Relaxed structures: amorphous As41Ge24Te27Se8

A learned potential made each cell by melting and quenching, and DFT then relaxed it at 0 K.

A cell of the glass, with its volume free (As40Ge23Se8Te26), relaxed in r2SCAN+rVV10:
97
Lattice="14.0899 0 0 0 14.0899 0 0 0 14.0899" pbc="T T T"
Ge 7.055 10.804 0.112
As 4.055 7.847 0.185
Te 0.524 3.218 0.344
Te 9.527 5.019 0.66
Te 1.533 10.504 0.715
Te 2.899 13.898 0.675
As 11.796 9.378 0.853
As 10.785 2.799 1.371
Se 7.924 9.041 1.452
As 6.638 12.815 1.518
Se 6.813 2.364 1.572
Te 13.066 13.521 1.763
Te 9.2 13.364 1.932
Ge 1.006 0.986 1.965
As 12.372 7.268 2.218
As 0.812 7.48 2.204
As 3.649 4.959 2.266
Ge 8.88 1.776 2.669
As 3.817 2.575 2.964
Te 12.383 3.723 3.183
As 1.374 5.234 3.178
As 6.442 7.882 3.21
As 6.749 11.463 3.606
Ge 9.222 10.418 3.735
As 4.907 9.802 3.78
As 1.623 2.216 3.992
As 11.747 8.387 4.341
Se 2.188 12.112 4.337
Te 5.856 13.739 4.673
As 9.856 6.756 4.817
Ge 13.821 11.734 4.777
Ge 5.181 3.214 5.031
As 8.072 8.492 4.991
Ge 1.768 0.131 5.32
Ge 9.104 1.985 5.251
Te 5.03 5.932 5.329
Ge 2.423 6.098 5.283
As 1.478 8.387 5.274
As 13.504 7.001 5.555
Te 11.448 3.02 5.706
Se 13.508 14.04 5.674
Te 10.184 11.675 6.021
Te 5.412 9.655 6.362
Te 7.649 3.84 6.526
Ge 8.984 13.934 6.622
Ge 3.653 2.867 7.024
As 10.029 7.321 7.219
Te 1.67 4.602 7.31
Ge 11.85 9.489 7.312
As 3.319 11.023 7.263
Te 6.429 13.881 7.361
As 2.965 0.528 7.474
As 1.821 9.074 7.633
Te 0.051 11.027 7.64
As 13.277 7.399 7.969
As 11.588 5.603 8.055
Te 7.593 6.961 8.153
Te 0.707 0.787 8.781
Te 10.389 14.047 8.853
Ge 8.619 3.516 8.998
As 4.927 3.706 9.01
As 10.87 2.495 9.068
Te 10.4 10.221 9.527
Ge 4.288 10.481 9.524
As 6.731 10.513 9.484
Te 4.348 7.845 9.839
Te 6.675 2 9.99
As 8.4 5.667 10.312
Ge 10.828 6.088 10.347
As 3.134 3.398 10.678
Te 13.983 4.556 10.725
Ge 12.361 11.745 10.788
As 7.458 12.465 10.778
As 2.235 1.08 10.911
As 6.538 8.617 11.129
Ge 11.313 8.375 11.18
Se 13.561 9.304 11.287
Ge 10.929 2.572 11.533
As 3.582 11.333 11.783
Te 5.245 13.311 11.929
Ge 0.377 2.305 11.958
Se 12.579 0.885 12.055
As 6.144 4.416 12.229
As 11.813 4.796 12.237
As 8.594 10.821 12.257
Se 9.042 1.56 12.664
As 2.487 6.58 12.747
As 4.303 2.856 12.811
As 5.114 9.72 12.894
Te 10.738 12.174 12.942
Se 10.367 8.219 13.362
Ge 7.827 3.356 13.715
Ge 13.872 9.036 13.683
Ge 0.586 12.754 13.696
Te 6.231 6.386 14.033
As 0.345 6.695 13.982
Ge 2.92 4.467 14.066

A cell of the glass, with its volume free (As42Ge25Se8Te28), relaxed in r2SCAN+rVV10:
103
Lattice="14.312 0 0 0 14.312 0 0 0 14.312" pbc="T T T"
As 12.631 5.88 0.174
As 12.102 1.797 0.278
Te 0.792 11.41 0.467
As 1.472 2.738 0.613
As 7.463 8.388 0.583
Ge 6.09 10.449 0.816
Te 7.927 0.384 0.868
As 9.905 4.501 1.036
Te 11.074 9.097 1.004
Ge 0.428 8.851 1.191
Te 14.236 0.692 1.327
Te 7.478 3.431 1.342
Te 5.683 6.952 1.843
Te 4.432 1.35 1.939
Te 11.264 12.618 2.184
As 11.552 3.135 2.331
Se 2.443 8.757 2.437
As 8.962 8.561 2.534
Ge 13.561 11.406 2.659
Ge 3.281 13.166 2.74
Ge 9.262 6.143 2.803
As 12.92 9.012 2.855
As 5.021 11.144 2.93
Ge 1.616 3.634 2.958
Te 14.251 5.645 3.176
As 3.923 4.352 3.445
As 7.004 5.287 3.371
Te 7.335 12.053 3.726
As 10.203 1.595 3.82
As 11.988 14.203 4.125
As 5.739 0.992 4.182
Ge 1.518 7.464 4.288
Se 0.719 12.156 4.332
Se 0.818 2.085 4.604
Te 10.945 6.372 4.771
As 4.082 13.69 5.131
As 4.595 2.939 5.32
Te 3.45 6.113 5.382
As 10.564 10.519 5.418
Ge 8.071 10.374 5.613
As 11.59 2.519 5.709
Se 8 3.513 5.709
Ge 2.727 1.328 5.799
As 7.358 7.991 5.842
Te 4.153 10.114 5.85
Ge 10.726 12.929 5.9
Ge 10.109 4.379 6.235
As 0.179 8.4 6.235
Ge 13.952 10.976 6.248
Te 8.471 14.175 6.618
Ge 6.013 4.554 6.899
As 9.274 7.544 7.421
Ge 10.543 1.184 7.545
Ge 10.458 9.708 7.723
As 7.114 11.004 7.836
Se 1.172 12.216 7.805
Te 2.187 8.132 7.909
As 6.131 8.694 7.929
Ge 3.366 11.366 7.931
As 13.733 3.284 7.952
As 1.706 1.139 8.055
As 12.878 5.596 8.126
Te 12.125 13.484 8.071
As 1.823 3.625 8.404
As 10.482 5.206 8.537
Se 4.905 13.243 8.471
Se 5.76 2.794 8.617
Te 12.62 8.818 8.771
As 9.164 11.137 9.229
As 7.767 7.442 9.372
As 3.568 0.558 9.605
Te 10.556 2.765 9.783
As 13.118 2.112 10.031
As 7.482 3.665 10.014
Ge 13.627 11.064 10.202
Ge 1.079 7.524 10.27
Te 4.866 6.422 10.373
As 3.127 10.794 10.406
As 7.455 13.882 10.395
Ge 13.237 6.207 10.497
As 1.994 3.434 10.897
Te 8.776 9.227 10.952
Ge 2.632 13.147 11.127
Ge 2.557 5.817 11.34
As 5.337 10.195 11.444
As 13.978 3.93 11.463
As 1.166 9.704 11.468
Ge 7.214 1.753 11.581
Te 0.181 13.755 11.593
Te 9.833 13.852 11.646
As 6.417 4.935 11.906
Ge 6.161 12.515 12.046
Te 11.203 6.117 12.207
Te 11.956 10.449 12.258
Te 5.042 2.741 12.569
As 9.118 1.605 13.166
Te 4.123 13.677 13.224
Ge 12.922 12.565 13.544
As 0.148 7.321 13.574
Se 4.358 9.715 13.581
Te 7.977 11.961 13.905
Ge 13.664 3.671 13.957
Te 2.391 6.041 13.963

A cell of the glass, with its volume free (As40Ge23Se8Te26), relaxed in r2SCAN+rVV10:
97
Lattice="14.1881 0 0 0 14.1881 0 0 0 14.1881" pbc="T T T"
Ge 7.157 5.611 0.099
Te 10.543 8.325 0.241
As 8.179 11.784 0.217
Se 12.301 12.647 0.308
As 8.572 0.066 0.425
Te 2.169 12.376 0.351
As 5.217 4.247 0.753
Te 2.385 7.491 1.229
As 5.774 0.383 1.297
Ge 11.336 2.917 1.31
Te 12.973 4.918 1.457
As 6.037 12.176 1.496
As 3.289 1.984 1.849
Ge 4.07 9.42 1.795
Se 8.723 5.724 1.954
As 8.975 3.331 2.164
Te 14.096 9.927 2.225
Se 6.167 8.579 2.586
Te 12.524 1.046 2.662
As 2.509 4.279 2.738
As 4.823 5.154 3.043
Se 3.086 10.802 3.493
Se 2.232 0.991 3.774
Ge 11.363 12.513 3.892
Te 9.035 13.938 4.087
Te 10.388 10.074 4.255
Te 5.535 2.971 4.44
As 9.899 3.774 4.432
Ge 12.977 9.085 4.417
As 11.925 6.84 4.524
Ge 10.896 1.529 4.662
As 2.148 3.172 4.92
Te 1.667 6.757 4.878
As 13.816 3.392 4.992
As 6.268 8.834 4.968
Ge 4.375 10.411 5.44
Ge 7.796 3.206 5.654
Ge 13.675 5.688 5.819
Te 0.655 12.505 5.97
Se 5.317 12.549 6.031
As 10.159 7.152 6.236
Te 5.326 6.775 6.318
Ge 12.261 12.907 6.25
As 0.167 10.017 6.453
Te 7.945 0.775 6.709
Ge 10.31 9.523 6.839
As 11.65 1.036 6.991
Ge 2.914 7.47 7.044
As 13.919 2.092 7.055
As 2.695 9.889 7.175
As 7.997 10.08 7.347
Te 7.808 4.812 7.75
As 10.241 3.853 8.024
Te 3.283 1.231 8.164
As 13.491 6.083 8.224
Te 11.785 11.154 8.237
Ge 11.065 6.123 8.257
As 5.065 3.236 8.415
Ge 5.862 12.143 8.356
As 8.369 12.238 8.464
As 2.082 4.228 8.751
As 5.001 9.882 8.785
As 13.843 3.777 8.973
As 2.271 6.644 9.309
Te 6.969 1.681 9.395
Te 7.336 8.777 9.516
Ge 4.974 14.082 9.612
As 4.693 6.477 10
Te 10.609 2.956 10.43
Te 10.26 7.336 10.424
As 9.155 11.439 10.691
Te 10.872 13.511 10.71
As 5.009 4.162 10.8
Te 1.694 9.983 10.752
Te 0.322 14.113 10.833
As 4.241 10.301 11.05
Ge 2.648 3.586 11.055
Ge 2.382 1.206 11.685
Ge 10.297 5.13 11.917
As 4.186 13.736 11.941
As 4.215 7.652 12.141
As 7.231 12.103 12.111
As 7.708 0.362 12.315
Ge 0.83 11.929 12.265
Te 13.952 7.394 12.514
As 12.686 11.207 12.628
Se 8.203 4.189 12.68
As 1.445 4.496 13.055
Te 6.692 7.944 13.09
As 5.566 1.213 13.176
Se 11.776 2.117 13.285
Ge 10.736 14.09 13.324
Ge 11.876 6.196 13.633
Ge 3.575 5.745 13.779
Te 1.386 1.983 14.09
Ge 12.953 9.277 14.11
As 4.455 11.044 14.127

A cell of the glass, with its volume free (As42Ge25Se8Te28), relaxed in r2SCAN+rVV10:
103
Lattice="14.5573 0 0 0 14.5573 0 0 0 14.5573" pbc="T T T"
Ge 8.004 13.436 0.215
Te 5.287 4.764 0.343
Ge 7.938 10.916 0.277
As 6.021 0.222 0.408
Se 2.742 1.999 0.601
Te 8.382 6.964 0.56
Ge 3.678 6.814 0.791
Se 13.638 11.896 0.847
As 12.241 7.09 1.101
As 10.277 8.558 1.343
Ge 2.944 14.332 1.49
Te 2.582 10.829 1.7
Ge 3.554 3.725 2.019
Se 5.227 8.099 2.079
Te 12.023 2.672 2.174
Te 7.756 3.111 2.241
Te 1.801 5.667 2.221
As 5.132 11.4 2.338
Te 9.586 13.754 2.321
Ge 11.502 5.19 2.545
Ge 9.039 5.363 2.494
As 5.12 13.917 2.518
As 12.472 10.711 2.669
As 13.53 8.401 2.781
Ge 9.773 1.687 3.092
As 1.214 13.643 3.07
Te 0.768 1.661 3.449
Ge 9.993 8.403 3.8
As 1.845 9.7 3.909
Ge 4.07 8.56 4.093
Se 4.177 3.154 4.278
As 5.722 5.029 4.442
Se 8.388 6.717 4.366
Te 9.147 10.677 4.544
As 13.872 11.337 4.669
As 5.161 10.732 4.753
Te 12.449 5.561 4.922
As 12.201 8.143 4.879
As 2.935 13.552 4.907
Te 12.299 13.35 5.231
Ge 14.071 0.659 5.482
As 9.74 1.466 5.613
As 2.877 11.178 5.626
Te 7.159 0.675 5.672
As 4.282 6.689 5.767
As 9.513 3.955 5.925
As 7.048 4.074 6.4
As 13.009 2.475 6.687
Te 0.681 3.838 6.736
Te 0.625 7.922 6.745
Ge 1.494 14.462 6.699
Te 6.28 8.085 6.753
Ge 14.117 10.448 7.136
As 9.382 12.614 7.127
As 6.944 12.927 7.065
As 9.235 10.192 7.409
As 2.298 2.04 7.714
Ge 6.284 2.085 7.871
Ge 6.896 5.933 7.982
Ge 10.033 4.154 8.432
As 1.135 12.815 8.507
Te 11.672 10.038 8.633
As 3.494 11.98 8.743
Te 13.194 0.941 8.813
As 9.047 6.314 9
Te 8.827 1.868 9.141
Se 5.093 5.035 9.211
Ge 1.565 7.854 9.166
As 3.845 8.788 9.239
As 8.149 13.185 9.238
As 3.883 14.291 9.506
As 0.912 1.914 9.748
As 12.235 4.289 9.658
Te 7.654 10.716 9.812
As 1.385 5.659 10.342
As 12.326 6.76 10.255
Te 0.431 9.872 10.376
As 1.651 14.22 10.527
Ge 4.672 6.92 10.625
Ge 10.801 11.986 10.569
As 2.994 10.563 10.797
As 5.644 14.114 11.189
Ge 8.669 5.856 11.369
Te 13.273 12.572 11.607
Se 11.945 1.091 11.769
Ge 8.222 1.899 11.812
Te 5.639 2.089 11.819
Ge 11.517 3.436 11.863
Ge 14.132 6.213 11.89
Te 6.768 7.55 12.04
As 3.08 5.788 12.078
Te 10.707 7.183 12.274
As 9.019 14.162 12.605
As 9.238 3.9 12.797
Te 10.267 10.795 13.105
Te 13.514 4.166 13.35
As 2.864 7.981 13.274
Te 5.718 10.789 13.321
Ge 4.901 13.277 13.369
Te 0.328 7.945 13.783
Ge 11.954 12.656 13.841
As 10.919 0.437 13.908
Se 2.575 13.335 13.883

A cell of the glass, with its volume free (As40Ge23Se8Te26), relaxed in r2SCAN+rVV10:
97
Lattice="14.257 0 0 0 14.257 0 0 0 14.257" pbc="T T T"
Ge 3.132 0.232 0.03
As 11.895 10.921 0.415
Te 8.828 4.699 0.512
Ge 12.753 7.043 0.602
As 9.936 9.451 0.998
Te 2.263 11.989 0.952
Se 5.957 6.396 1.102
As 6.07 10.381 1.149
Te 0.948 7.577 1.299
As 0.337 0.986 1.421
As 7.315 12.344 1.99
Ge 10.719 14.021 2.186
Te 4.379 1.175 2.33
Se 8.637 0.859 2.584
Te 11.208 7.773 2.584
Ge 4.113 10.935 2.561
Ge 12.544 1.312 2.705
Ge 9.143 10.925 2.859
As 0.757 13.321 2.899
Te 11.356 3.635 2.978
As 3.512 3.694 2.996
Te 0.925 3.763 3.216
Te 3.845 8.477 3.488
Se 10.989 12.18 3.708
As 7.206 3.895 3.801
Ge 1.307 8.049 3.828
Ge 2.897 14.094 4.094
Ge 9.343 2.721 4.443
As 4.776 12.455 4.417
Te 14.069 10.082 4.546
Te 7.139 6.315 4.711
Te 8.283 9.635 4.978
Te 13.268 0.432 5.088
Ge 9.002 0.319 5.247
As 3.672 3.576 5.433
As 0.484 2.576 5.589
As 1.261 6.304 5.567
Ge 11.954 8.729 5.747
Ge 6.022 3.023 5.771
Te 12.96 6.217 5.838
As 2.625 1.437 6.027
Te 6.469 0.562 6.22
As 4.175 10.804 6.154
As 7.972 11.806 6.361
Se 9.837 4.594 6.685
Ge 0.636 10.132 7.122
Ge 7.801 5.822 7.226
As 2.284 12.112 7.193
As 11.612 11.792 7.348
Te 2.004 7.93 7.514
Se 10.358 0.898 7.567
As 5.987 11.296 7.852
As 6.526 3.882 8.041
As 12.642 9.638 8.068
As 8.56 7.914 8.435
Te 6.052 8.676 8.357
As 9.4 11.554 8.405
Te 0.048 0.061 8.473
Ge 10.213 3.126 8.544
Te 4.215 4.816 8.84
As 8.996 13.957 9.156
Te 12.601 3.6 9.275
Ge 3.568 11.602 9.366
Ge 12.49 12.748 9.395
Se 4.566 1.004 9.657
Te 1.389 10.264 10.235
Te 8.46 3.04 10.471
Ge 3.851 3.014 10.743
Ge 1.181 0.351 10.819
As 10.838 13.87 10.818
As 8.754 7.854 10.927
As 3.425 13.603 10.985
As 12.212 1.706 11.102
As 3.266 7.047 11.127
As 10.802 6.425 11.17
Ge 13.493 11.448 11.237
Te 1.328 2.916 11.42
Se 14.204 7.208 11.386
As 6.944 6.246 11.64
As 5.355 8.154 11.942
As 10.237 2.426 12.334
As 1.663 8.62 12.293
As 11.55 10.274 12.278
Se 7.8 11.164 12.47
Ge 12.24 7.927 12.557
Te 14.193 13.416 12.835
Te 4.98 3.85 12.97
Ge 10.704 4.708 12.973
As 5.264 13.764 13.004
As 3.017 5.624 13.211
As 5.499 11.316 13.177
Te 7.531 0.8 13.394
As 7.794 6.918 13.897
Te 13.029 4.546 14.142
As 4.286 7.585 14.137
Ge 8.502 12.77 14.101
As 10.916 13.149 14.145

A cell of the glass, with its volume free (As42Ge25Se8Te28), relaxed in r2SCAN+rVV10:
103
Lattice="14.5668 0 0 0 14.5668 0 0 0 14.5668" pbc="T T T"
As 7.747 1.952 0.052
As 13.672 13.345 0.185
Ge 4.036 12.027 0.333
Ge 10.154 9.215 0.881
As 5.992 13.379 1.174
As 2.456 0.754 1.458
As 14.563 3.857 1.455
As 13.442 7.448 1.485
Ge 8.344 10.715 1.666
As 12.427 9.727 1.76
Te 9.671 0.138 1.948
As 6.374 9.164 1.943
Te 13.1 1.782 2.005
Se 2.255 11.756 1.977
Ge 11.464 6.174 2.21
As 0.263 14.357 2.198
Se 2.517 7.838 2.339
Ge 2.021 2.923 2.505
As 4.006 4.421 2.508
As 9.482 7.508 2.604
Te 11.338 12.658 2.825
Ge 2.968 9.955 3.388
As 6.78 1.58 3.737
As 5.328 10.461 3.792
Te 9.014 2.948 3.871
As 3.379 6.307 4.035
As 5.804 6.779 3.961
Ge 9.405 11.127 3.969
Te 11.904 4.485 4.194
Ge 5.203 3.327 4.407
Te 10.879 8.817 4.41
Te 14.197 11.846 4.534
As 1.251 2.142 4.712
As 8.49 5.272 5.041
Te 0.753 4.614 5.432
As 5.396 8.652 5.504
Ge 1.561 10.339 5.484
Ge 3.509 2.093 5.734
Se 11.975 0.452 5.845
As 6.146 5.134 5.804
As 7.738 9.337 5.817
As 8.277 12.939 5.819
Ge 6.938 0.446 5.949
Te 4.387 14.23 6.054
Te 0.259 8.215 6.26
Ge 12.876 12.884 6.517
Te 11.797 5.746 6.698
As 6.783 11.336 6.947
Se 11.218 11.384 7.282
As 9.289 5.332 7.389
As 2.469 7.304 7.384
Te 3.018 11.257 7.439
As 0.8 0.395 7.465
Te 8.503 1.992 7.618
Ge 8.167 7.632 7.649
Ge 9.685 13.176 7.822
Ge 1.441 4.092 7.858
As 10.777 0.805 7.97
As 3.502 2.772 8.111
Se 14.208 13.166 8.494
Te 14.038 2.52 8.643
Ge 2.572 9.197 8.933
Te 5.996 6.968 9.044
As 2.645 0.641 9.093
As 1.272 6.114 9.196
Ge 7.609 10.713 9.282
Te 9.828 8.739 9.362
As 13.144 9.419 9.809
Se 8.764 12.752 9.947
Te 12.435 6.931 10.157
Ge 4.557 8.801 10.333
Te 5.845 1.75 10.599
As 1.117 1.928 10.636
As 0.837 9.886 10.574
Te 3.217 5.232 10.767
Te 7.72 3.745 10.89
Te 5.485 11.151 10.881
As 13.995 0.312 11.372
Te 8.611 7.679 11.778
As 14.204 6.184 12.085
Te 12.012 10.538 12.101
As 6.647 14.328 12.127
As 3.542 7.411 12.207
Ge 1.117 8.158 12.287
Te 2.939 12.588 12.532
As 8.838 0.787 12.721
Te 12.978 2.365 12.663
Ge 10.738 8.396 13.181
Ge 0.843 14.088 13.224
Se 4.55 3.954 13.419
Ge 6.937 3.973 13.377
As 2.169 1.5 13.725
As 0.643 3.455 13.661
Ge 12.576 6.832 13.81
As 5.61 0.712 14.194
As 9.597 13.466 14.192
Se 1.086 9.447 14.277
As 7.573 12.077 14.333
Te 4.993 9.678 14.363
Ge 13.603 10.785 14.378
Ge 4.519 6.174 14.543
Te 7.276 6.345 14.463
Te 11.107 4.751 14.552
